Relaxed structures: R-3m RbHoSe2(0001) on R-3m RbLuSe2(0001)

2 cells of RbHoSe2(0001) on 2 of RbLuSe2(0001), with [11-20] along [11-20]; the film is strained by −1.6% and −1.6% in the plane and +0.7% along its normal. The learned potential PET-MAD placed the film on the substrate, for up to three pairs of terminations. DFT then relaxed up to 6 Å on each side of the interface, with the rest of the substrate held and the rest of the film rigid, and the same atoms of each slab alone.

The interface (6 Ho, 6 Lu, 12 Rb and 24 Se atoms), relaxed in r2SCAN+rVV10:
48
Lattice="-2.0555 3.5602 0 -6.1664 -3.5602 0 0 0 60.48" pbc="T T F"
Rb -4.135 -0.015 6.74
Se -6.185 -1.194 8.871
Se -2.044 -1.177 8.868
Lu -4.134 -2.383 10.411
Lu -2.043 1.195 10.404
Se -4.108 0.005 11.953
Se -0.006 -0.001 11.957
Rb -6.166 -1.187 14.313
Rb -2.056 -1.187 14.313
Se -4.111 -2.374 16.733
Se -2.055 1.187 16.733
Lu -4.111 0 18.258
Lu 0 0 18.258
Se -6.166 -1.187 19.783
Se -2.056 -1.187 19.783
Rb -4.111 -2.374 22.203
Rb -2.055 1.187 22.203
Se -4.111 -0.001 24.62
Se -2.055 3.559 24.62
Lu -6.166 -1.188 26.14
Lu -4.111 2.372 26.14
Se -6.166 1.185 27.66
Se -2.055 1.185 27.659
Rb -4.11 -0.002 30.077
Rb -2.056 3.557 30.077
Se -6.167 -1.19 32.489
Se -4.111 2.37 32.49
Ho -6.166 1.183 34.061
Ho -2.055 1.184 34.062
Se -4.11 -0.003 35.634
Se -2.055 3.557 35.634
Rb -6.166 -1.19 38.04
Rb -4.111 2.37 38.04
Se -6.167 1.182 40.436
Se -2.056 1.182 40.436
Ho -4.111 -0.003 42.017
Ho -2.055 3.557 42.017
Se -6.166 -1.19 43.597
Se -4.111 2.37 43.597
Rb -6.166 1.183 45.993
Rb -2.055 1.183 45.993
Se -4.111 -0.005 48.39
Se -2.056 3.555 48.39
Ho -6.153 -1.184 49.996
Ho -4.126 2.359 49.995
Se -6.149 1.193 51.592
Se -2.067 1.175 51.586
Rb -8.211 -0.004 53.723

The strained slab of R-3m RbHoSe2(0001) alone (6 Ho, 6 Rb and 12 Se atoms), relaxed in r2SCAN+rVV10:
24
Lattice="-2.0555 3.5602 0 -6.1664 -3.5602 0 0 0 38.4" pbc="T T F"
Rb -2.059 3.553 7.597
Se -6.147 -1.181 9.671
Se -4.131 2.357 9.661
Ho -6.147 1.192 11.246
Ho -2.073 1.171 11.238
Se -8.217 -0.002 12.809
Se -4.114 -0.007 12.822
Rb -6.165 -1.192 15.222
Rb -4.11 2.368 15.222
Se -6.166 1.18 17.619
Se -2.055 1.18 17.619
Ho -4.11 -0.005 19.199
Ho -2.054 3.555 19.199
Se -6.165 -1.192 20.78
Se -4.11 2.368 20.78
Rb -6.165 1.182 23.175
Rb -2.054 1.182 23.175
Se -4.111 -0.006 25.572
Se -2.055 3.554 25.572
Ho -6.152 -1.185 27.179
Ho -4.125 2.358 27.177
Se -6.148 1.191 28.775
Se -2.066 1.173 28.768
Rb -8.21 -0.005 30.906
